Relaxed crystal structures

NaLaEuH6 (P3), relaxed in r2SCAN:
{"group": "P3", "cell": {"a": 6.048, "c": 3.8}, "sites": [["Na", "1a", 0, 0, 0], ["La", "1b", "1/3", "2/3", 0.3447], ["Eu", "1c", "2/3", "1/3", 0.83], ["H", "3d", 0.0949, 0.4112, 0.8456], ["H", "3d", 0.3802, 0.2946, 0.3298]]}

Na3RhH6 (P21/c), relaxed in r2SCAN:
{"group": "P2_1/n", "cell": {"a": 5.322, "b": 5.301, "c": 7.53, "beta": 89.92}, "sites": [["Rh", "2a", 0, 0, 0], ["Na", "2d", 0, 0, 0.5], ["Na", "4e", 0.5007, 0.9884, 0.251], ["H", "4e", 0.0494, 0.0067, 0.2159], ["H", "4e", 0.754, 0.1852, 0.0252], ["H", "4e", 0.1821, 0.2488, 0.9751]]}

K2NaRhH6 (Fm-3m), relaxed in r2SCAN:
{"group": "Fm-3m", "cell": {"a": 8.021}, "sites": [["Rh", "4a", 0, 0, 0], ["Na", "4b", 0.5, 0.5, 0.5], ["K", "8c", 0.25, 0.25, 0.25], ["H", "24e", 0.2085, 0, 0]]}

NaCa2ReH6 (P21/c), relaxed in r2SCAN:
{"group": "P2_1/n", "cell": {"a": 5.383, "b": 5.323, "c": 7.564, "beta": 89.79}, "sites": [["Re", "2a", 0, 0, 0], ["Na", "2d", 0, 0, 0.5], ["Ca", "4e", 0.5011, 0.9882, 0.2512], ["H", "4e", 0.0577, 0.0093, 0.2288], ["H", "4e", 0.745, 0.203, 0.0297], ["H", "4e", 0.2001, 0.2581, 0.969]]}

NaSr2ReH6 (Fm-3m), relaxed in r2SCAN:
{"group": "Fm-3m", "cell": {"a": 7.848}, "sites": [["Re", "4a", 0, 0, 0], ["Na", "4b", 0.5, 0.5, 0.5], ["Sr", "8c", 0.25, 0.25, 0.25], ["H", "24e", 0.2275, 0, 0]]}
